Relaxed surfaces of Pt13Te23 (P31m)

Miller indices refer to the conventional cell with roughly a = 13.9 Å, c = 5.2 Å. A slab's termination, or an adsorbate's site, needn't be the most stable one. Unless it was free, the lattice is the bulk crystal's, which may come from another functional.

A (0001) slab (26 Pt and 46 Te atoms), relaxed in RPBE with the first 24 atoms held:
72
Lattice="14.114 0 0 -7.057 12.2231 0 0 0 22.7991" pbc="T T F"
Te 7.063 0 9.903
Te 3.493 2.004 9.916
Te 10.632 2.023 9.916
Te -0.011 4.027 9.916
Te 7.057 4.074 9.899
Te -3.532 6.117 9.903
Te 3.525 6.106 9.903
Te 0 8.149 9.899
Te 7.046 8.196 9.916
Te -3.564 10.219 9.916
Te 3.575 10.2 9.916
Pt 0 0 10.002
Te 2.259 0 12.797
Te 9.462 0 12.843
Te -1.13 1.957 12.797
Te 5.887 2.027 12.825
Te 2.326 4.028 12.843
Te 9.415 4.085 12.825
Te -1.188 6.112 12.825
Te 5.869 6.111 12.825
Te 2.358 8.138 12.825
Te -4.731 8.195 12.843
Te -1.17 10.196 12.825
Te 5.927 10.266 12.797
Te 5.892 2.031 7.148
Te 9.409 4.087 7.148
Te -1.187 6.118 7.148
Te 5.87 6.105 7.148
Te 2.352 8.136 7.148
Te -1.165 10.192 7.148
Te 2.319 0 7.171
Te 9.461 0 7.169
Te -1.159 2.008 7.171
Te 2.327 4.03 7.169
Te -4.73 8.193 7.169
Te 5.898 10.215 7.171
Pt 4.697 0 8.537
Pt 8.255 2.034 8.542
Pt -2.348 4.068 8.537
Pt 4.691 4.058 8.542
Pt 1.169 6.091 8.542
Pt 8.226 6.132 8.542
Pt -2.366 8.166 8.542
Pt 4.708 8.155 8.537
Pt 1.198 10.189 8.542
Pt 11.819 0 8.56
Pt 1.147 1.987 8.56
Pt -5.91 10.236 8.56
Pt 4.693 0 14.173
Pt 11.794 0 14.205
Pt 1.16 2.009 14.205
Pt 8.26 2.031 14.192
Pt -2.347 4.064 14.173
Pt 4.686 4.054 14.192
Pt 1.168 6.086 14.192
Pt 8.225 6.137 14.192
Pt -2.371 8.169 14.192
Pt 4.71 8.159 14.173
Pt -5.897 10.214 14.205
Pt 1.203 10.192 14.192
Pt 0 0 15.473
Te 7.061 0 15.572
Te 3.501 1.995 15.599
Te 10.636 2.034 15.599
Te -0.023 4.029 15.599
Te 7.057 4.074 15.577
Te -3.531 6.115 15.572
Te 3.526 6.108 15.572
Te 0 8.149 15.577
Te 7.034 8.194 15.599
Te -3.556 10.229 15.599
Te 3.579 10.189 15.599

A (0001) slab (26 Pt and 46 Te atoms), relaxed in RPBE with the first 36 atoms held:
72
Lattice="14.114 0 0 -7.057 12.2231 0 0 0 22.7991" pbc="T T F"
Te 2.319 0 5.921
Te 9.461 0 5.919
Te -1.159 2.008 5.921
Te 5.892 2.031 5.898
Te 2.327 4.03 5.919
Te 9.409 4.087 5.898
Te -1.187 6.118 5.898
Te 5.87 6.105 5.898
Te 2.352 8.136 5.898
Te -4.73 8.193 5.919
Te -1.165 10.192 5.898
Te 5.898 10.215 5.921
Pt 4.697 0 7.287
Pt 11.819 0 7.31
Pt 1.147 1.987 7.31
Pt 8.255 2.034 7.292
Pt -2.348 4.068 7.287
Pt 4.691 4.058 7.292
Pt 1.169 6.091 7.292
Pt 8.226 6.132 7.292
Pt -2.366 8.166 7.292
Pt 4.708 8.155 7.287
Pt -5.91 10.236 7.31
Pt 1.198 10.189 7.292
Te 7.057 4.074 8.649
Te 0 8.149 8.649
Te 7.063 0 8.653
Te 3.493 2.004 8.666
Te 10.632 2.023 8.666
Te -0.011 4.027 8.666
Te -3.532 6.117 8.653
Te 3.525 6.106 8.653
Te 7.046 8.196 8.666
Te -3.564 10.219 8.666
Te 3.575 10.2 8.666
Pt 0 0 8.752
Te 2.535 0.271 14.614
Te -1.009 2.319 14.612
Te 6.048 10.446 14.611
Te 9.582 0.271 14.662
Te 6.065 2.309 14.683
Te 2.524 4.343 14.664
Te 9.575 4.356 14.683
Te -1.009 6.394 14.683
Te 6.049 6.371 14.682
Te -4.533 8.421 14.663
Te 2.518 8.409 14.682
Te -0.992 10.456 14.682
Pt 4.874 0.271 16.039
Pt 11.963 0.271 15.971
Pt 1.333 2.282 15.975
Pt -2.177 4.343 16.038
Pt 4.88 8.423 16.037
Pt -5.723 10.483 15.973
Pt 8.426 2.302 16.061
Pt 4.863 4.332 16.062
Pt 1.345 6.363 16.062
Pt 8.402 6.403 16.061
Pt -2.194 8.434 16.062
Pt 1.369 10.463 16.061
Pt 0.168 0.269 17.216
Te 7.232 0.271 17.439
Te 3.645 2.269 17.42
Te 10.821 2.28 17.418
Te 0.166 4.277 17.419
Te 7.23 4.345 17.441
Te -3.357 6.384 17.439
Te 3.701 6.381 17.438
Te 0.173 8.42 17.441
Te 7.223 8.487 17.418
Te -3.412 10.496 17.419
Te 3.764 10.485 17.418
